Relaxed structures: ZnSe/Zn0.4375Mg0.5625S0.6875Te0.3125 on Zn0.25Mg0.75S(110)

Each layer is strained to the substrate's lattice, and an alloy is one quasirandom cell.

Bulk ZnSe, strained in its (110) plane (ZnSe), relaxed in r2SCAN+rVV10:
{"group": "Imm2", "cell": {"a": 3.944, "b": 4.031, "c": 5.578}, "sites": [["Se", "2b", 0, 0.5, 0.2481], ["Zn", "2a", 0, 0, 0.0019]]}

Bulk Zn0.4375Mg0.5625S0.6875Te0.3125, strained in its (110) plane (9 Mg, 11 S, 5 Te and 7 Zn atoms), relaxed in r2SCAN+rVV10:
32
Lattice="7.8885 0 0 0 11.156 0 0 0 8.3836" pbc="T T T"
S 1.9 4.372 1.013
Mg 3.98 5.596 1.035
Zn 7.852 5.63 1.032
S 6.016 9.611 1.018
Mg 3.946 10.857 1.037
S 6.005 4.23 1.072
S 1.849 9.629 1.091
Zn 7.859 11.051 1.152
Mg 1.745 2.931 2.925
Mg 5.947 8.169 2.938
S 7.803 1.373 2.998
Te 3.974 1.441 3.1
Zn 6.054 2.965 3.125
S 0 6.789 3.1
S 3.925 6.908 3.069
Mg 1.921 8.271 3.139
Mg 0.14 0.063 5.029
S 6.01 4.235 5.206
S 1.894 9.548 5.231
Te 1.989 4.303 5.286
Zn 7.775 5.737 5.263
Mg 4.202 5.87 5.262
Te 5.946 9.523 5.29
Mg 3.752 11.06 5.285
Zn 6.011 3.121 7.328
Te 0.021 1.387 7.412
Te 3.991 1.522 7.421
S 7.81 6.854 7.396
S 3.984 7.011 7.434
Mg 1.885 8.316 7.375
Zn 1.949 3.047 7.537
Zn 5.968 8.234 7.538

A superlattice of the two layers (18 Mg, 22 S, 32 Se, 10 Te and 46 Zn atoms), relaxed in r2SCAN:
128
Lattice="7.8885 0 0 0 11.156 0 0 0 32.8922" pbc="T T T"
Se 5.92 4.245 0.938
Zn 7.872 5.676 0.947
Zn 3.966 5.685 0.986
Se 1.977 9.7 1.029
Se 1.974 4.305 1.106
Se 5.927 9.679 1.095
Zn 0 11.107 1.102
Zn 3.959 11.105 1.152
Zn 5.918 2.846 2.971
Se 0.001 6.969 3.043
Se 3.95 1.415 3.088
Se 7.886 1.412 3.051
Zn 1.973 2.833 3.052
Se 3.95 6.977 3.067
Zn 1.972 8.382 3.078
Zn 5.924 8.374 3.137
Se 5.919 4.177 5.043
Zn 0.002 0.059 5.084
Zn 3.944 0.053 5.106
Se 1.973 4.185 5.085
Zn 0 5.595 5.057
Zn 3.948 5.594 5.068
Se 1.971 9.786 5.08
Se 5.919 9.794 5.105
Se 0 1.422 7.108
Se 3.945 1.426 7.112
Zn 1.971 2.837 7.108
Zn 5.919 2.843 7.097
Se 0.001 6.982 7.078
Se 3.945 6.987 7.084
Zn 1.97 8.408 7.098
Zn 5.919 8.401 7.102
Zn 0 0.047 9.119
Zn 3.943 0.034 9.105
Se 1.97 4.219 9.114
Se 5.917 4.209 9.13
Zn 3.946 5.631 9.109
Zn 7.885 5.633 9.11
Se 1.969 9.775 9.128
Se 5.919 9.78 9.114
Se 3.941 1.426 11.104
Se 7.887 1.423 11.14
Zn 1.969 2.843 11.121
Se 3.943 6.994 11.135
Se 7.885 6.996 11.141
Zn 5.914 8.412 11.126
Zn 5.914 2.846 11.167
Zn 1.971 8.416 11.16
Zn 3.936 0.063 13.106
Se 1.967 4.213 13.137
Se 5.912 9.794 13.133
Zn 0 0.049 13.152
Se 5.912 4.198 13.217
Zn 3.943 5.638 13.162
Zn 7.88 5.62 13.154
Se 1.968 9.779 13.193
Se 3.94 1.465 15.095
Zn 5.942 8.415 15.133
Se 7.886 1.386 15.199
Zn 1.938 2.85 15.159
Se 7.87 6.948 15.206
Se 3.939 7.026 15.173
Zn 1.921 8.412 15.233
Zn 5.945 2.849 15.285
S 1.893 4.219 17.041
Mg 3.923 10.957 16.991
S 5.994 9.712 17.065
Mg 3.959 5.47 17.204
Zn 7.868 5.526 17.217
S 1.856 9.694 17.199
Zn 7.864 11.116 17.187
S 6 4.132 17.267
Mg 5.944 8.186 18.939
Mg 1.749 2.885 19.032
S 7.805 1.345 19.106
S 3.935 6.894 19.147
Te 3.973 1.396 19.172
S 7.877 6.78 19.203
Mg 1.928 8.246 19.194
Zn 6.047 2.919 19.317
Mg 0.154 11.149 21.103
S 6 4.23 21.335
S 1.908 9.494 21.303
Te 5.955 9.467 21.343
Te 1.989 4.293 21.364
Zn 7.773 5.731 21.373
Mg 4.197 5.868 21.35
Mg 3.764 10.997 21.351
Zn 6 3.075 23.423
Te 0.018 1.351 23.468
Te 3.984 1.468 23.49
S 7.815 6.842 23.494
S 3.983 6.987 23.525
Mg 1.892 8.288 23.454
Zn 1.95 3.005 23.606
Zn 5.964 8.218 23.618
S 6.006 4.199 25.522
S 1.907 4.325 25.476
Mg 3.984 5.556 25.499
Zn 7.862 5.595 25.497
S 1.853 9.611 25.539
S 6.015 9.596 25.484
Mg 3.946 10.84 25.525
Zn 7.861 11.038 25.607
Mg 1.754 2.895 27.4
Mg 5.955 8.154 27.405
S 7.808 1.344 27.46
S 3.939 6.88 27.52
Te 3.978 1.401 27.61
Zn 6.052 2.937 27.555
S 0.001 6.765 27.551
Mg 1.931 8.221 27.557
Mg 0.141 0.004 29.476
S 6.007 4.226 29.599
S 1.898 9.498 29.639
Zn 7.779 5.725 29.724
Mg 4.199 5.841 29.718
Te 1.991 4.281 29.756
Te 5.95 9.467 29.773
Mg 3.757 10.985 29.784
Zn 5.961 3.061 31.652
Te 0.008 1.379 31.827
S 7.824 6.877 31.83
Mg 1.934 8.278 31.773
Te 3.982 1.432 31.935
S 3.988 6.946 31.913
Zn 1.97 2.992 31.992
Zn 5.937 8.207 32.053
